Relaxed structures from a DFT study of the gas-phase protolysis WOCl4 + (CH3)3CNH2 → WO((CH3)3CNH)Cl3 + HCl

They can include metastable forms and fragments. Learned potentials proposed many of the starting structures.

A free molecule (4 C, 3 Cl, 10 H, 1 N, 1 O and 1 W atoms, singlet), relaxed in ωB97X-D3(BJ):
20
pbc="F F F"
W -0.097 -1.015 2.113
C -0.934 -0.257 -1.738
H -1.895 -0.527 -1.274
H -0.567 -1.123 -2.311
H -1.102 0.571 -2.443
C 0.08 0.159 -0.668
C 1.45 0.475 -1.276
H 1.37 1.329 -1.966
H 2.175 0.725 -0.487
H 1.835 -0.387 -1.844
C -0.442 1.353 0.138
H -1.422 1.134 0.593
H -0.578 2.22 -0.524
H 0.271 1.652 0.923
N 0.251 -0.98 0.257
H 0.596 -1.822 -0.194
Cl -2.385 -1.281 1.707
Cl 1.944 0.043 2.544
Cl -0.84 0.298 3.876
O 0.29 -2.567 2.576

The reactants' complex (4 C, 4 Cl, 11 H, 1 N, 1 O and 1 W atoms, singlet), relaxed in ωB97X-D3(BJ):
22
pbc="F F F"
W -0.851 0.262 2.585
Cl 1.243 1.2 2.799
Cl -2.769 -0.622 1.663
Cl -1.718 2.389 2.231
Cl 0.138 -1.804 2.404
O -1.268 0.174 4.199
C -0.503 -1.393 -1.068
H -1.545 -1.172 -1.351
H -0.52 -2.013 -0.163
H -0.046 -1.976 -1.881
C 0.288 -0.102 -0.852
C 0.276 0.735 -2.14
H 0.822 1.682 -2.002
H 0.758 0.184 -2.962
H -0.756 0.971 -2.45
C 1.731 -0.383 -0.433
H 2.28 0.557 -0.262
H 2.248 -0.937 -1.23
H 1.776 -0.977 0.489
N -0.38 0.697 0.227
H -1.311 0.942 -0.103
H 0.109 1.587 0.299
